Relaxed structures: Sr2Bi2S7

Hydrostatic pressure was applied to Sr2Bi2S7. The atoms and the lattice relaxed at each pressure.

Sr2Bi2S7 (Imma), at 2 GPa, relaxed in r2SCAN (VASP) (doubtful: the cell's symmetry or starting geometry may have kept it from a lower structure):
{"group": "Imma", "cell": {"a": 10.265, "b": 10.789, "c": 10.247}, "sites": [["Bi", "4a", 0, 0, 0], ["Bi", "4c", 0.25, 0.25, 0.25], ["S", "4e", 0, 0.25, 0.9404], ["S", "8i", 0.1184, 0.25, 0.4924], ["S", "16j", 0.1301, 0.016, 0.2365], ["Sr", "4b", 0, 0, 0.5], ["Sr", "4d", 0.25, 0.25, 0.75]]}

Sr2Bi2S7 (Imma), at 2 GPa, relaxed in PBEsol (VASP):
{"group": "Imma", "cell": {"a": 10.106, "b": 10.687, "c": 10.177}, "sites": [["Bi", "4a", 0, 0, 0], ["Bi", "4c", 0.25, 0.25, 0.25], ["S", "4e", 0, 0.25, 0.9399], ["S", "8i", 0.1185, 0.25, 0.4927], ["S", "16j", 0.1293, 0.0145, 0.2377], ["Sr", "4b", 0, 0, 0.5], ["Sr", "4d", 0.25, 0.25, 0.75]]}

Sr2Bi2S7 (Imma), at 4 GPa, relaxed in r2SCAN (VASP):
{"group": "Imma", "cell": {"a": 9.98, "b": 10.619, "c": 10.305}, "sites": [["Bi", "4a", 0, 0, 0], ["Bi", "4c", 0.25, 0.25, 0.25], ["S", "4e", 0, 0.25, 0.9458], ["S", "8i", 0.142, 0.25, 0.4928], ["S", "16j", 0.1327, 0.0126, 0.2358], ["Sr", "4b", 0, 0, 0.5], ["Sr", "4d", 0.25, 0.25, 0.75]]}

Sr2Bi2S7 (Imma), at 4 GPa, relaxed in PBEsol (VASP):
{"group": "Imma", "cell": {"a": 9.805, "b": 10.524, "c": 10.248}, "sites": [["Bi", "4a", 0, 0, 0], ["Bi", "4c", 0.25, 0.25, 0.25], ["S", "4e", 0, 0.25, 0.9447], ["S", "8i", 0.1388, 0.25, 0.4933], ["S", "16j", 0.1297, 0.0119, 0.2375], ["Sr", "4b", 0, 0, 0.5], ["Sr", "4d", 0.25, 0.25, 0.75]]}

Sr2Bi2S7 (Imma), at 8 GPa, relaxed in r2SCAN (VASP) (doubtful: two programs disagree under PBEsol):
{"group": "Imma", "cell": {"a": 9.671, "b": 10.425, "c": 10.256}, "sites": [["Bi", "4a", 0, 0, 0], ["Bi", "4c", 0.25, 0.25, 0.25], ["S", "4e", 0, 0.25, 0.9491], ["S", "8i", 0.1489, 0.25, 0.494], ["S", "16j", 0.1292, 0.011, 0.2382], ["Sr", "4b", 0, 0, 0.5], ["Sr", "4d", 0.25, 0.25, 0.75]]}

Sr2Bi2S7 (Imma), at 8 GPa, relaxed in PBEsol (VASP) (doubtful: two programs disagree under PBEsol):
{"group": "Imma", "cell": {"a": 9.516, "b": 10.334, "c": 10.189}, "sites": [["Bi", "4a", 0, 0, 0], ["Bi", "4c", 0.25, 0.25, 0.25], ["S", "4e", 0, 0.25, 0.9475], ["S", "8i", 0.1476, 0.25, 0.4944], ["S", "16j", 0.1277, 0.0099, 0.2396], ["Sr", "4b", 0, 0, 0.5], ["Sr", "4d", 0.25, 0.25, 0.75]]}
